Relaxed structures: monolayer GaTe on Ti(0001)

The learned potential PET-MAD placed the sheet on the contact. DFT then relaxed the sheet and the contact's outer planes.

The sheet on a slab of the contact (Ga14Te14Ti52), relaxed in r2SCAN+rVV10:
80
Lattice="-2.0319 10.5582 0 -8.1277 -7.0388 0 0 0 28.5233" pbc="T T F"
Ti -7.971 -5.324 7.052
Ti -6.252 -2.888 7.052
Ti -1.563 -0.722 7.052
Ti -4.533 -0.451 7.052
Ti -7.502 -0.18 7.052
Ti -2.813 1.985 7.052
Ti -5.783 2.256 7.052
Ti -8.753 2.527 7.052
Ti -1.094 4.422 7.052
Ti -4.064 4.692 7.052
Ti -7.034 4.963 7.052
Ti -2.345 7.129 7.052
Ti -5.314 7.4 7.052
Ti -6.408 -4.602 9.174
Ti -4.689 -2.166 9.174
Ti -7.659 -1.895 9.174
Ti 0 0 9.174
Ti -2.97 0.271 9.174
Ti -5.939 0.541 9.174
Ti -8.909 0.812 9.174
Ti -1.25 2.707 9.174
Ti -4.22 2.978 9.174
Ti -7.19 3.249 9.174
Ti -2.501 5.414 9.174
Ti -5.471 5.685 9.174
Ti -3.751 8.122 9.174
Ti -7.971 -5.324 11.561
Ti -6.252 -2.888 11.561
Ti -1.563 -0.722 11.561
Ti -4.533 -0.451 11.561
Ti -7.502 -0.18 11.561
Ti -2.813 1.985 11.561
Ti -5.783 2.256 11.561
Ti -8.753 2.527 11.561
Ti -1.094 4.422 11.561
Ti -4.064 4.692 11.561
Ti -7.034 4.963 11.561
Ti -2.345 7.129 11.561
Ti -5.314 7.4 11.561
Ti -4.715 -2.149 13.678
Ti -7.622 -1.881 13.677
Ti -3.002 0.294 13.677
Ti -5.941 0.541 13.687
Ti -8.884 0.827 13.681
Ti -4.223 2.948 13.681
Ti -7.198 3.211 13.683
Ti -8.126 -7.015 13.783
Ti -6.43 -4.612 13.781
Ti -1.231 2.695 13.782
Ti -2.507 5.444 13.817
Ti -5.443 5.677 13.816
Ti -3.774 8.102 13.813
Te -8.014 -2.97 16.185
Te -3.839 -2.985 16.17
Te -1.865 0.538 16.183
Te -7.972 4.11 16.189
Te -3.937 4.15 16.167
Te -1.941 7.539 16.17
Te -5.95 0.557 16.366
Ga -7.985 -5.306 17.593
Ga -5.904 -1.837 17.649
Ga -8.046 1.714 17.649
Ga -3.901 1.794 17.652
Ga -5.932 5.265 17.679
Ga -1.907 5.253 17.679
Ga -3.912 8.752 17.676
Ga -7.988 -5.301 20.085
Ga -5.919 -1.821 20.13
Ga -8.038 1.726 20.129
Ga -3.91 1.792 20.132
Ga -5.909 5.306 20.16
Ga -1.956 5.271 20.161
Ga -3.903 8.713 20.159
Te -8.004 -2.966 21.343
Te -5.956 0.564 21.334
Te -1.875 0.555 21.341
Te -7.987 4.104 21.34
Te -3.914 -2.942 21.481
Te -3.939 4.087 21.486
Te -1.883 7.59 21.481

The sheet on a slab of the contact (Ga14Te14Ti65), relaxed in r2SCAN+rVV10:
93
Lattice="-2.0319 10.5582 0 -8.1277 -7.0388 0 0 0 30.8441" pbc="T T F"
Ti -6.408 -4.602 7.077
Ti -4.689 -2.166 7.077
Ti -7.659 -1.895 7.077
Ti 0 0 7.077
Ti -2.97 0.271 7.077
Ti -5.939 0.541 7.077
Ti -8.909 0.812 7.077
Ti -1.25 2.707 7.077
Ti -4.22 2.978 7.077
Ti -7.19 3.249 7.077
Ti -2.501 5.414 7.077
Ti -5.471 5.685 7.077
Ti -3.751 8.122 7.077
Ti -7.971 -5.324 9.203
Ti -6.252 -2.888 9.203
Ti -1.563 -0.722 9.203
Ti -4.533 -0.451 9.203
Ti -7.502 -0.18 9.203
Ti -2.813 1.985 9.203
Ti -5.783 2.256 9.203
Ti -8.753 2.527 9.203
Ti -1.094 4.422 9.203
Ti -4.064 4.692 9.203
Ti -7.034 4.963 9.203
Ti -2.345 7.129 9.203
Ti -5.314 7.4 9.203
Ti -6.408 -4.602 11.548
Ti -4.689 -2.166 11.548
Ti -7.659 -1.895 11.548
Ti 0 0 11.548
Ti -2.97 0.271 11.548
Ti -5.939 0.541 11.548
Ti -8.909 0.812 11.548
Ti -1.25 2.707 11.548
Ti -4.22 2.978 11.548
Ti -7.19 3.249 11.548
Ti -2.501 5.414 11.548
Ti -5.471 5.685 11.548
Ti -3.751 8.122 11.548
Ti -7.971 -5.324 13.834
Ti -6.252 -2.888 13.834
Ti -1.563 -0.722 13.834
Ti -4.533 -0.451 13.834
Ti -7.502 -0.18 13.834
Ti -2.813 1.985 13.834
Ti -5.783 2.256 13.834
Ti -8.753 2.527 13.834
Ti -1.094 4.422 13.834
Ti -4.064 4.692 13.834
Ti -7.034 4.963 13.834
Ti -2.345 7.129 13.834
Ti -5.314 7.4 13.834
Ti -7.692 -1.873 15.978
Ti -8.914 0.783 15.975
Ti -1.272 2.723 15.975
Ti -4.183 2.994 15.976
Ti -2.502 5.414 15.964
Ti -5.443 5.696 15.974
Ti -3.757 8.082 15.981
Ti -6.429 -4.623 16.114
Ti -4.688 -2.141 16.083
Ti -2.99 0.259 16.085
Ti -5.919 0.53 16.087
Ti -7.194 3.28 16.113
Ti -10.129 3.51 16.116
Te -6.522 -1.637 18.469
Te -2.478 -1.571 18.481
Te -4.551 1.891 18.475
Te -0.377 1.887 18.456
Te -8.606 1.981 18.453
Te -6.608 5.364 18.459
Te -2.485 5.426 18.635
Ga -8.565 -0.379 19.937
Ga -4.524 -0.44 19.896
Ga -2.443 3.038 19.936
Ga -4.578 6.581 19.933
Ga -6.541 -3.979 19.971
Ga -6.574 3.075 19.973
Ga -2.469 10.14 19.974
Ga -8.57 -0.381 22.421
Ga -4.524 -0.432 22.389
Ga -2.451 3.047 22.42
Ga -4.573 6.593 22.416
Ga -6.535 -4.015 22.456
Ga -6.617 3.1 22.457
Ga -2.443 10.173 22.456
Te -6.54 -1.617 23.64
Te -2.488 -1.59 23.635
Te -4.536 1.906 23.64
Te -2.49 5.433 23.622
Te -8.6 1.912 23.778
Te -0.449 1.925 23.777
Te -6.545 5.42 23.774
